Relaxed structures: amorphous Hf55Si34Al11 oxide

A learned potential made each cell by melting and quenching, and DFT then relaxed it at 0 K.

A cell of the glass, with its volume free (Al4Hf19O68Si12), relaxed in r2SCAN+rVV10:
103
Lattice="11.0762 0 0 0 11.0762 0 0 0 11.0762" pbc="T T T"
O 8.41 2.273 0.059
O 10.124 7.922 0.062
Al 5.872 7.738 0.175
Si 7.254 5.598 0.424
O 1.342 9.176 0.509
O 6.313 9.647 0.496
O 0.291 1.218 0.665
O 7.399 7.151 0.992
O 3.256 1.453 1.051
Si 10.985 8.79 1.107
O 9.909 3.753 1.189
O 6.26 2.191 1.348
O 4.764 8.135 1.559
Hf 2.706 7.805 1.711
O 10.368 10.107 1.778
O 7.39 4.806 1.868
Si 10.76 0.582 2.038
Si 5.759 9.445 2.014
Hf 8.149 2.813 2.115
O 9.314 1.189 2.418
O 1.052 4.166 2.413
O 0.413 7.841 2.375
Hf 4.418 1.884 2.477
Si 10.579 4.357 2.545
O 5.075 10.698 2.725
O 9.994 5.868 2.809
O 2.781 6.296 2.858
O 2.709 9.317 2.888
Hf 7.455 6.597 3.136
O 6.82 8.773 3.066
O 3.622 3.515 3.163
Al 2.364 4.717 3.446
O 0.435 1.006 3.457
Si 10.491 7.244 3.542
O 9.072 8.05 3.504
O 9.634 3.526 3.587
O 5.552 6.487 3.605
O 3.525 0.964 4.029
O 7.595 2.013 3.966
Hf 3.733 9.979 4.378
Hf 9.675 1.677 4.535
Hf 7.981 9.397 4.732
O 1.379 4.802 4.944
O 7.927 5.889 4.883
Si 4.719 6.75 4.948
O 9.154 10.883 4.931
O 0.009 7.211 5.013
Hf 1.877 1.329 5.077
O 5.742 3.448 5.157
O 3.787 8.055 5.186
O 1.86 10.425 5.242
O 6.096 10.017 5.289
O 4.005 5.363 5.462
Al 6.971 2.329 5.592
O 0.247 2.568 5.597
O 3.129 2.804 5.938
Si 4.397 3.837 5.904
O 5.846 7.191 6.105
O 8.68 2.44 6.235
Si 0.656 4.099 6.165
O 8.573 8.226 6.214
O 3.954 10.733 6.447
O 10.233 4.639 6.635
Si 5.57 10.819 6.616
O 6.242 1.176 6.662
Hf 7.605 6.341 6.807
Hf 10.523 7.692 6.863
O 0.181 9.402 7.088
O 1.73 1.157 7.171
Si 9.111 3.606 7.321
O 7.745 4.435 7.441
Hf 1.943 10.258 7.364
O 4.653 3.69 7.541
O 1.527 4.188 7.579
Hf 4.809 7.824 7.854
O 5.791 9.878 7.937
Hf 2.832 2.587 8.19
O 9.08 6.872 8.181
O 3.685 6.236 8.3
O 3.058 8.815 8.333
O 6.228 6.362 8.35
O 0.52 6.871 8.478
O 9.702 3.003 8.69
O 3.676 0.995 9.213
Hf 5.157 4.828 9.154
Hf 2.006 5.654 9.262
O 1.357 10.36 9.355
O 1.31 2.277 9.683
O 3.275 4.114 9.697
O 5.279 8.316 9.742
Hf 10.005 6.413 9.866
Hf 5.17 10.44 9.858
Al 2.287 8.916 10.013
O 6.431 0.826 10.052
O 6.258 3.467 10.08
O 0.225 4.862 10.216
Hf 10.58 2.931 10.457
O 8.438 5.322 10.469
O 2.44 7.16 10.639
Hf 2.146 0.67 10.676
Si 6.811 2.156 10.809
O 3.485 10.026 10.83
O 5.715 5.883 10.956

A cell of the glass, with its volume free (Al4Hf19O66Si11), relaxed in r2SCAN+rVV10:
100
Lattice="10.9228 0 0 0 10.9228 0 0 0 10.9228" pbc="T T T"
O 10.567 10.698 0.009
O 0.596 5.385 0.204
O 2.323 9.708 0.352
O 6.334 7.102 0.514
Si 3.443 2.692 0.551
Hf 10.251 6.924 0.593
O 2.621 4.114 0.713
Hf 7.446 5.228 0.671
O 8.035 1.734 0.784
Si 9.416 2.59 0.937
Hf 6.851 9.063 1.259
O 6.132 -0.001 1.359
O 8.924 4.067 1.351
O 2.801 6.937 1.615
O 8.532 6.877 1.726
O 0.078 8.581 1.686
O 10.427 1.726 1.906
Si 7.381 0.821 1.966
O 3.681 2.047 1.969
Hf 1.721 5.393 1.964
Hf 2.711 8.87 2.089
Hf 10.492 10.557 2.069
O 8.414 10.444 2.178
O 6.649 5.382 2.521
O 0.038 6.273 2.499
O 4.567 9.02 2.711
O 1.529 10.792 2.705
Si 7.607 6.555 3.056
Hf 2.178 1.664 3.21
O 6.898 8.041 3.154
O 1.224 3.743 3.272
O 7.224 1.611 3.357
Al 0.151 7.814 3.416
O 1.876 8.128 3.796
O 10.236 9.355 3.853
Al 5.41 8.376 4.075
O 9.423 3.211 4.207
O 8.507 6.178 4.287
O 3.547 1.32 4.479
Si 0.069 3.423 4.457
O 0.72 1.909 4.765
O 5.056 6.771 4.888
O 0.128 7.054 5.044
O 8.734 0.013 5.138
Hf 8.189 1.853 5.068
O 4.666 3.959 5.173
O 2.703 5.731 5.36
Si 9.796 9.772 5.36
Al 1.874 7.378 5.462
Si 4.32 5.473 5.553
O 5.864 9.127 5.559
O 0.142 4.513 5.69
Hf 9.437 6.196 5.976
Hf 4.181 2.236 6.066
O 3.027 8.56 6.113
O 9.357 8.482 6.218
O 0.229 10.211 6.219
O 6.526 1.79 6.298
O 9.851 1.899 6.618
O 2.37 2.946 6.576
O 7.366 6.717 6.648
Hf 0.99 1.181 6.691
O 2.962 0.323 6.8
Hf 5.639 7.73 6.857
Hf 1.631 4.889 7.138
O 4.629 5.729 7.169
O 1.312 6.899 7.234
O 8.689 4.531 7.294
Si 3.051 9.67 7.273
Hf 10.817 8.486 7.796
Si 6.439 1.818 7.979
O 5.102 2.831 7.962
O 9.681 6.834 7.957
O 4.449 9.22 8.033
Hf 9.581 2.913 8.261
O 1.739 9.593 8.309
O 0.169 4.33 8.402
Hf 7.915 6.015 8.499
O 9.666 10.022 8.54
O 6.206 0.365 8.578
O 0.724 1.644 8.594
O 7.734 2.427 8.684
O 6.43 7.527 8.813
O 2.637 4.365 8.867
Hf 4.654 4.544 9.137
Al 4.994 10.354 9.335
O 3.621 0.417 9.53
O 6.62 4.877 9.712
Hf 1.788 0.073 9.947
O 4.292 6.433 9.857
O 10.659 8.248 9.951
Hf 1.121 3.688 10.09
Si 5.447 7.494 10.14
Si 9.679 9.614 10.083
O 8.837 6.048 10.32
O 10.134 2.831 10.383
O 4.684 3.141 10.587
O 5.313 9.094 10.561
O 2.066 1.963 10.844
O 8.334 9.125 10.816

A cell of the glass, with its volume free (Al4Hf19O68Si12), relaxed in r2SCAN+rVV10:
103
Lattice="10.7064 0 0 0 10.7064 0 0 0 10.7064" pbc="T T T"
O 5.408 4.824 0.082
Hf 10.322 8.251 0.119
O 1.693 8.582 0.09
O 9.221 4.358 0.244
O 6.021 8.768 0.44
O 10.57 1.658 0.682
O 6.559 2.671 0.77
Hf 3.588 8.723 0.988
O 4.957 0.18 1.12
O 2.582 2.205 1.064
O 0.591 6.597 1.092
O 3.946 6.784 1.071
O 8.362 7.466 1.07
Si 6.008 4.082 1.411
Al 3.486 0.936 1.791
Al 0.914 2.37 1.836
O 0.726 4.148 1.925
O 2.43 10.268 1.896
Al 8.911 4.415 2.008
O 10.257 9.051 1.993
O 7.224 4.845 2.068
O 4.79 3.8 2.41
O 2.398 7.869 2.731
O 9.575 5.89 2.812
O 4.619 8.992 2.896
O 9.067 3.02 3.041
Hf 0.798 6.032 3.026
Hf 5.917 10.647 2.993
Hf 1.028 9.498 3.124
O 0.716 1.2 3.191
Hf 8.279 7.507 3.172
O 6.391 7.184 3.28
O 4.162 1.124 3.397
O 7.535 9.598 3.384
O 6.698 1.835 3.669
Si 3.629 8.089 3.823
Hf 4.528 2.955 4.137
Si 8.159 2.358 4.193
O 2.581 3.466 4.226
O 0.634 7.67 4.289
O 4.036 6.737 4.521
O 9.055 1.009 4.68
Si 0.002 1.104 4.657
O 0.261 4.774 4.843
O 8.043 6.05 4.798
O 9.089 8.404 4.858
O 3.043 9.186 4.913
Hf 6.036 6.304 4.987
O 0.427 10.267 4.969
O 5.654 4.309 5.095
O 5.786 10.436 5.054
Si 1.417 3.691 5.343
O 8.129 3.265 5.534
Hf 7.708 9.635 5.546
O 0.591 2.279 5.606
Hf 9.114 4.951 6.055
Hf 0.024 8.482 6.112
O 5.13 2.142 6.182
O 6.584 7.997 6.19
Si 5.515 0.585 6.423
Si 3.25 9.352 6.527
O 2.146 4.3 6.616
O 4.912 5.823 6.843
O 1.373 7.014 6.845
O 9.731 6.79 6.989
O 9.213 9.732 6.995
O 4.164 10.612 7.007
O 7.01 0.413 7.074
O 1.766 9.659 7.1
Hf 5.678 3.93 7.182
O 3.835 8.021 7.222
O 7.259 5.292 7.339
Hf 2.953 5.915 7.485
O 9.624 4.379 7.934
Hf 5.76 7.458 8.003
Si 0.202 6.722 8.19
O 3.99 3.922 8.318
O 0.311 8.293 8.684
O 6.079 9.239 8.659
Hf 8.57 10.65 8.677
O 9.568 1.634 8.8
O 6.843 3.242 8.888
O 1.387 5.783 8.895
Hf 8.276 4.95 9.171
O 4.146 6.517 9.2
Hf 1.774 9.769 9.163
O 1.789 1.092 9.258
O 7.066 6.777 9.549
O 9.872 6.377 9.575
O 4.727 1.737 9.695
Hf 2.946 2.82 9.712
O 0.882 3.159 9.672
Si 0.168 1.528 9.809
O 10.578 10.398 9.792
O 6.962 0.656 9.882
O 8.483 9.003 9.927
O 3.735 9.708 9.873
Si 6.283 2.143 9.978
Al 5.474 10.214 10.067
Hf 0.526 4.942 10.604
Si 4.049 5.71 10.617
Si 7.354 8.007 10.622
O 2.782 4.667 10.666

A cell of the glass, with its volume free (Al4Hf19O68Si12), relaxed in r2SCAN+rVV10:
103
Lattice="11.0948 0 0 0 11.0948 0 0 0 11.0948" pbc="T T T"
O 7.553 6.667 0.031
Hf 9.192 2.667 0.067
O 8.277 0.948 0.194
Hf 3.824 4.196 0.18
Si 0.639 5.314 0.208
O 9.973 7.468 0.342
O 3.826 2.237 0.387
Hf 5.664 6.651 0.406
O 3.878 10.676 0.584
Si 8.336 10.554 0.789
O 0.11 2.375 0.998
O 2.322 8.582 0.958
O 6.821 9.997 0.969
O 0.705 5.954 1.679
O 8.588 3.191 1.864
O 9.326 10.336 2.016
O 4.436 4.773 2.066
O 5.504 7.384 2.213
Hf 10.26 7.164 2.289
Si 2.027 8.917 2.49
O 9.147 5.63 2.624
O 2.291 3.575 2.786
O 0.418 8.709 2.782
O 2.396 10.456 2.819
Hf 0.724 2.396 2.873
Si 9.047 4.103 3.102
O 0.33 0.504 3.388
Si 3.654 4.198 3.38
O 2.86 7.972 3.482
O 10.497 3.551 3.651
O 9.205 8.139 3.807
Hf 4.627 7.224 3.933
Hf 10.034 10.114 3.941
Si 1.743 10.992 4.236
O 4.435 3.165 4.319
O 8.032 4.09 4.342
O 3.345 5.517 4.366
O 7.856 10.263 4.458
O 2.247 1.443 4.608
O 5.472 9.053 4.629
O 6.161 6.645 5.15
Hf 7.633 8.214 5.129
O 0.799 9.94 5.131
O 3.097 10.227 5.152
Al 3.83 1.903 5.297
O 9.715 0.447 5.378
Si 8.129 0.39 5.54
O 5.101 0.641 5.545
O 7.526 1.883 5.486
Si 4.675 10.166 5.463
Si 8.079 3.376 5.779
Al 2.392 5.921 5.842
O 8.518 6.462 5.947
O 0.55 5.78 5.968
O 3.322 7.392 6.284
O 9.593 3.378 6.444
O 9.091 8.842 6.45
O 6.988 4.165 6.693
Al 6.924 5.991 6.715
O 2.45 4.44 6.834
Hf 2.105 9.302 6.799
O 7.327 10.938 6.874
Hf 10.145 7.082 6.994
O 3.739 2.146 7.079
O 4.575 9.771 7.058
Hf 0.152 4.137 7.154
O 6.73 8.135 7.243
O 0.637 8.154 7.231
O 5.273 5.847 7.736
Hf 5.556 0.686 7.802
O 1.641 10.951 7.753
Si 2.991 3.334 7.929
Hf 4.801 7.756 7.861
Hf 8.172 9.563 8.173
O 10.324 5.416 8.25
O 9.732 10.709 8.268
O 7.599 5.828 8.438
O 6.354 2.263 8.455
O 1.463 3.02 8.527
O 3.008 8.486 8.653
Hf 6.281 4.196 8.82
O 9.44 7.83 8.949
Hf 0.294 0.069 9.1
O 3.993 3.808 9.096
O 6.551 10.444 9.093
O 4.35 0.478 9.472
O 10.578 1.905 9.698
Hf 8.853 5.789 9.941
O 8.059 3.877 9.977
O 5.251 8.11 10.049
O 0.903 6.413 10.127
O 0.412 9.301 10.08
Hf 2.324 7.723 10.349
Si 10.072 8.587 10.295
O 1.849 0.989 10.411
Al 0.961 2.558 10.452
O 8.879 9.664 10.546
O 5.687 4.743 10.738
Hf 5.453 10.009 10.691
Si 3.431 0.846 10.795
O 10.302 4.616 10.948
O 3.574 6.266 10.907
O 1.737 4.105 10.993

A cell of the glass, with its volume free (Al4Hf19O68Si12), relaxed in r2SCAN+rVV10:
103
Lattice="10.9219 0 0 0 10.9219 0 0 0 10.9219" pbc="T T T"
O 1.781 0.746 0.1
O 8.712 4.94 0.177
O 4.473 1.676 0.304
O 0.083 3.08 0.329
O 6.748 8.712 0.55
O 3.974 8.76 0.478
Si 9.762 2.095 0.625
O 6.357 4.397 0.699
O 0.489 5.572 0.795
Hf 0.597 10.332 1.017
Hf 1.62 3.945 1.411
O 10.256 0.844 1.536
Si 4.215 1.466 1.843
O 8.761 2.755 1.814
O 3.082 5.152 1.839
Hf 10.11 6.795 1.851
Hf 7.661 4.729 2.138
O 7.94 6.897 2.081
Si 6.832 8.097 2.085
O 4.5 10.802 2.185
O 2.822 2.271 2.305
O 10.852 8.678 2.257
Al 3.752 9.133 2.304
O 5.319 7.53 2.363
O 2.022 9.746 2.42
O 5.477 1.982 2.776
O 9.532 5.2 3.035
O 2.836 7.632 2.955
O 7.119 9.322 3.052
Hf 4.161 5.992 3.159
Si 1.319 8.327 3.225
O 0.939 3.904 3.27
O 5.946 5.047 3.309
Si 8.68 2.174 3.37
O 0.474 6.812 3.56
O 7.8 0.841 3.673
O 7.656 3.387 3.801
Hf 5.996 10.794 3.789
O 4.52 9.342 4.083
O 9.849 1.923 4.437
Hf 2.208 2.714 4.4
Hf 5.669 3.246 4.361
O 3.783 3.961 4.365
O 2.641 0.752 4.601
Hf 10.761 5.096 4.718
O 1.534 8.794 4.832
O 3.942 6.534 5.143
O 5.137 1.384 5.221
O 10.074 10.024 5.429
Hf 3.496 8.521 5.536
Hf 8.753 0.497 5.634
O 6.937 10.38 5.698
Si 3.694 0.874 5.841
O 0.944 3.609 5.777
O 9.126 4.634 5.798
O 6.293 4.237 6.093
O 0.755 6.385 6.164
Hf 0.071 8.571 6.322
O 7.804 2.279 6.425
O 3.026 2.206 6.518
Si 7.903 3.925 6.543
O 4.023 10.356 6.53
Hf 5.245 6.011 6.649
O 9.414 7.492 6.6
O 7.105 6.487 6.679
O 4.981 8.01 6.861
O 2.262 8.021 7.359
Hf 6.041 9.755 7.469
O 2.567 5.157 7.581
Si 1.594 6.475 7.587
Si 8.179 7.278 7.591
O 9.081 0.577 7.702
Hf 1.617 3.34 7.685
O 7.605 8.714 8.059
O 0.054 9.439 8.115
O 8.04 3.95 8.193
O 6.248 0.523 8.417
O 0.759 1.323 8.586
Hf 7.639 1.862 8.59
O 0.188 4.225 8.648
O 5.229 5.42 8.557
Al 10.367 0.093 8.755
O 0.479 6.883 8.763
O 2.89 10.702 8.838
O 8.464 6.34 8.915
O 2.943 2.412 9.152
O 5.097 8.946 9.265
O 6.108 3.058 9.395
Hf 2.974 8.829 9.409
Si 2.129 1.022 9.482
O 3.054 6.803 9.494
Al 10.81 8.502 9.709
Hf 7.032 4.909 9.849
Si 4.21 5.789 9.822
Hf 10.275 5.492 9.939
Al 4.483 2.86 10.018
O 8.89 1.803 10.206
O 10.213 10.161 10.3
O 3.736 4.401 10.43
O 5.445 6.638 10.591
O 1.41 8.87 10.583
Si 5.401 8.304 10.719
O 9.953 7.431 10.817

A cell of the glass, with its volume free (Al4Hf19O66Si11), relaxed in r2SCAN+rVV10:
100
Lattice="10.8344 0 0 0 10.8344 0 0 0 10.8344" pbc="T T T"
Si 4.877 6.727 0.049
Si 8.948 2.523 0.152
O 6.475 6.495 0.314
O 6.527 9.617 0.42
O 4.219 10.493 0.62
O 9.923 3.715 0.673
Hf 7.932 8.157 0.8
O 8.635 1.205 0.99
O 0.93 0.362 1.068
O 3.848 7.189 1.183
O 9.278 6.441 1.277
Hf 9.957 10.675 1.544
O 2.913 3.095 1.699
Hf 5.454 9.981 2.246
O 8.966 9.107 2.416
O 6.63 8.311 2.538
Si 3.187 7.473 2.624
O 1.631 7.953 2.657
O 8.331 4.417 2.774
Si 9.237 5.767 2.786
O 9.758 1.057 3.23
Al 2.889 2.265 3.206
O 4.069 0.93 3.277
O 4.057 8.73 3.274
O 6.668 0.2 3.417
O 0.767 10.27 3.391
O 3.324 6.128 3.478
O 10.551 5.583 3.722
Al 7.98 8.401 3.716
O 8.371 6.701 3.916
Si 1.025 8.765 3.961
O 1.365 1.925 4.129
Si 0.228 0.745 4.22
O 6.769 2.357 4.556
Hf 7.796 4.109 4.625
O 10.478 8.259 4.583
Hf 8.286 0.792 4.653
O 3.622 3.138 4.681
Hf 5.153 1.29 4.923
O 6.053 4.918 4.876
Hf 4.245 5.367 5.024
O 2.138 8.839 5.116
O 7.806 9.359 5.15
O 9.121 2.612 5.204
Al 3.896 8.76 5.182
O 5.03 10.115 5.372
O 10.236 0.332 5.535
Hf 10.143 6.534 5.523
O 4.872 7.304 5.586
O 2.303 0.505 6.043
O 8.915 4.965 6.149
Hf 2.295 2.446 6.213
O 0.99 3.935 6.169
Al 6.499 9.659 6.272
O 7.025 0.566 6.428
O 0.916 6.448 6.557
O 4.446 1.87 6.846
Hf 9.89 3.31 6.937
O 3.62 5.515 6.906
O 3.511 8.739 7.077
O 9.043 7.455 7.353
Hf 2.13 10.042 7.449
O 0.589 1.983 7.623
Hf 4.554 7.188 7.709
O 8.317 2.393 7.792
Hf 1.681 5.157 7.815
O 5.992 9.001 7.795
Si 7.681 0.935 7.937
O 2.941 3.406 8.028
O 5.762 3.79 8.087
O 6.461 6.313 8.114
O 0.806 8.589 8.069
O 8.785 10.584 8.104
Si 4.514 2.788 8.205
O 10.6 4.561 8.435
Si 7.978 6.823 8.409
O 2.592 6.804 8.789
Hf 9.747 9.09 8.861
O 3.473 10.629 8.878
O 6.472 0.692 8.974
O 0.715 10.738 9.094
Si 0.483 1.523 9.168
O 8.436 5.512 9.328
Si 1.461 7.788 9.39
O 8.041 8.03 9.515
Hf 5.374 9.982 9.577
Hf 6.552 4.647 9.687
O 4.778 7.882 9.723
O 9.897 1.917 9.761
O 4.434 2.445 9.797
O 0.04 7.168 9.868
O 1.789 1.96 10.048
O 1.525 4.845 10.162
O 4.529 5.183 10.346
Hf 10.336 5.247 10.344
O 7.549 3.217 10.523
O 2.027 8.801 10.478
Hf 2.964 3.551 10.672
Hf 2.383 10.735 10.702
O 9.505 9.436 10.813
